Relaxed point defects in Cu2ZnGeTe4 (I-4)

Each is one defect in a periodic cell, named by the atoms that it adds and removes. Nearby atoms may have rearranged, and its site needn't be the most stable one. Unless it was free, the lattice is the bulk crystal's, which may come from another functional.

One Te vacancy (Cu12Ge6Te23Zn6), relaxed in r2SCAN+rVV10:
47
Lattice="2.9958 -8.9873 -5.9605 2.9958 8.9873 -5.9605 11.983 23.966 0" pbc="T T T"
Te 10.551 10.494 -10.418
Te 16.499 22.388 -10.407
Zn 9.076 5.967 -9.038
Cu 12.005 15.004 -8.974
Zn 15.056 18.051 -8.967
Zn 14.912 23.912 -8.995
Zn 8.957 11.954 -8.907
Cu 5.703 3.258 -8.667
Te 4.466 1.475 -7.505
Te 7.544 4.449 -7.494
Te 4.551 7.583 -7.501
Te 10.486 7.552 -7.5
Te 10.507 13.551 -7.515
Te 13.494 16.472 -7.518
Te 10.51 19.567 -7.493
Te 13.464 22.361 -7.487
Te 4.582 -4.515 -7.417
Te 7.426 10.49 -7.423
Cu 14.642 14.647 -6.276
Cu 3.067 -2.997 -6.038
Ge 5.969 5.948 -5.978
Cu 8.988 9.026 -6.043
Ge 11.96 11.948 -6.013
Cu 8.963 14.937 -6.006
Ge 11.974 17.961 -5.954
Cu 8.989 20.961 -5.963
Ge 11.997 23.971 -6.007
Cu 14.979 26.924 -6.004
Ge 5.995 0 -5.942
Ge 5.695 11.675 -5.674
Te 7.501 13.397 -4.57
Te 4.439 -1.51 -4.47
Te 4.422 4.444 -4.482
Te 7.578 7.486 -4.539
Te 10.417 10.468 -4.489
Te 10.383 16.454 -4.494
Te 13.583 19.498 -4.519
Te 10.435 22.479 -4.488
Te 13.554 25.444 -4.474
Cu 8.979 12.001 -3.061
Cu 3.064 0.038 -3.007
Cu 2.978 5.899 -3.016
Cu 8.99 17.967 -3.007
Zn 12.01 20.989 -3.004
Zn 6.24 8.683 -2.703
Te 4.415 7.37 -1.525
Te 10.501 19.399 -1.549
